Relaxed surfaces of AsSi3Hf4Te4 (Pmm2)

Miller indices refer to the conventional cell with roughly a = 7.4 Å, b = 3.7 Å, c = 10.4 Å. A slab's termination, or an adsorbate's site, needn't be the most stable one. Unless it was free, the lattice is the bulk crystal's, which may come from another functional.

A (001) slab (2 As, 8 Hf, 6 Si and 8 Te atoms), relaxed in r2SCAN with the first 8 atoms held:
24
Lattice="3.6836 0 0 0 7.3697 0 0 0 32.2851" pbc="T T F"
Hf 0 1.864 13.024
Hf 0 5.506 13.024
Te 1.842 0 14.394
Te 1.842 3.685 14.433
Te 0 1.824 17.852
Te 0 5.546 17.852
Hf 1.842 3.685 19.215
Hf 1.842 0 19.265
Te 0 1.824 7.495
Te 0 5.545 7.495
Hf 1.842 0 8.912
Hf 1.842 3.685 8.866
Si 0 3.685 10.946
As 0 0 10.965
Si 1.842 1.947 10.958
Si 1.842 5.422 10.958
As 0 0 21.318
Si 1.842 1.948 21.31
Si 0 3.685 21.297
Si 1.842 5.422 21.31
Hf 0 1.865 23.375
Hf 0 5.505 23.375
Te 1.842 0 24.751
Te 1.842 3.685 24.789
